Relaxed surfaces of Ti4SiN3 (P63/mmc)

Miller indices refer to the conventional cell with roughly a = 3.0 Å, c = 22.6 Å. A slab's termination, or an adsorbate's site, needn't be the most stable one. Unless it was free, the lattice is the bulk crystal's, which may come from another functional.

A (0001) slab with F added as an adsorbate (FN18Si6Ti24), relaxed in RPBE with the first 39 atoms held:
49
Lattice="0 5.2315 0 -4.5307 2.6158 0 0 0 35.3822" pbc="T T F"
Si -1.51 0.872 5.963
Si -3.02 3.488 5.963
Si 0 3.488 5.963
Ti 0 0 8.16
Ti -1.51 2.616 8.16
Ti -3.02 5.232 8.16
N -3.02 1.744 9.305
N 0 1.744 9.305
N -1.51 4.36 9.305
Ti -1.51 0.872 10.525
Ti -3.02 3.488 10.525
Ti 0 3.488 10.525
N 0 0 11.781
N -1.51 2.616 11.781
N -3.02 5.232 11.781
Ti -3.02 1.744 13.037
Ti 0 1.744 13.037
Ti -1.51 4.36 13.037
N -1.51 0.872 14.257
N -3.02 3.488 14.257
N 0 3.488 14.257
Ti 0 0 15.421
Ti -1.51 2.616 15.421
Ti -3.02 5.232 15.421
Si -3.02 1.744 17.462
Si 0 1.744 17.462
Si -1.51 4.36 17.462
Ti 0 0 19.503
Ti -1.51 2.616 19.503
Ti -3.02 5.232 19.503
N -1.51 0.872 20.666
N -3.02 3.488 20.666
N 0 3.488 20.666
Ti -3.02 1.744 21.887
Ti 0 1.744 21.887
Ti -1.51 4.36 21.887
N 0 0 23.143
N -1.51 2.616 23.143
N -3.02 5.232 23.143
Ti -1.51 0.872 24.411
Ti -3.02 3.488 24.411
Ti 0 3.488 24.402
N 0 1.753 25.649
N -1.502 4.355 25.648
N -3.029 6.971 25.649
Ti -1.504 2.62 26.749
Ti -3.027 5.236 26.749
Ti 0 5.224 26.749
F 0 3.488 28.061

A (0001) slab with F added as an adsorbate (FN18Si6Ti24), relaxed in RPBE with the first 39 atoms held:
49
Lattice="0 5.2315 0 -4.5307 2.6158 0 0 0 35.3822" pbc="T T F"
Si -1.51 0.872 5.963
Si -3.02 3.488 5.963
Si 0 3.488 5.963
Ti 0 0 8.16
Ti -1.51 2.616 8.16
Ti -3.02 5.232 8.16
N -3.02 1.744 9.305
N 0 1.744 9.305
N -1.51 4.36 9.305
Ti -1.51 0.872 10.525
Ti -3.02 3.488 10.525
Ti 0 3.488 10.525
N 0 0 11.781
N -1.51 2.616 11.781
N -3.02 5.232 11.781
Ti -3.02 1.744 13.037
Ti 0 1.744 13.037
Ti -1.51 4.36 13.037
N -1.51 0.872 14.257
N -3.02 3.488 14.257
N 0 3.488 14.257
Ti 0 0 15.421
Ti -1.51 2.616 15.421
Ti -3.02 5.232 15.421
Si -3.02 1.744 17.462
Si 0 1.744 17.462
Si -1.51 4.36 17.462
Ti 0 0 19.503
Ti -1.51 2.616 19.503
Ti -3.02 5.232 19.503
N -1.51 0.872 20.666
N -3.02 3.488 20.666
N 0 3.488 20.666
Ti -3.02 1.744 21.887
Ti 0 1.744 21.887
Ti -1.51 4.36 21.887
N 0 0 23.143
N -1.51 2.616 23.143
N -3.02 5.232 23.143
Ti -1.497 0.864 24.411
Ti -3.02 3.503 24.411
Ti -0.013 3.48 24.411
N -3.02 1.744 25.575
N 0 1.744 25.673
N -1.51 4.36 25.673
Ti -4.488 2.591 26.762
Ti -1.553 2.591 26.762
Ti -3.02 5.281 26.762
F -3.02 1.744 28.139
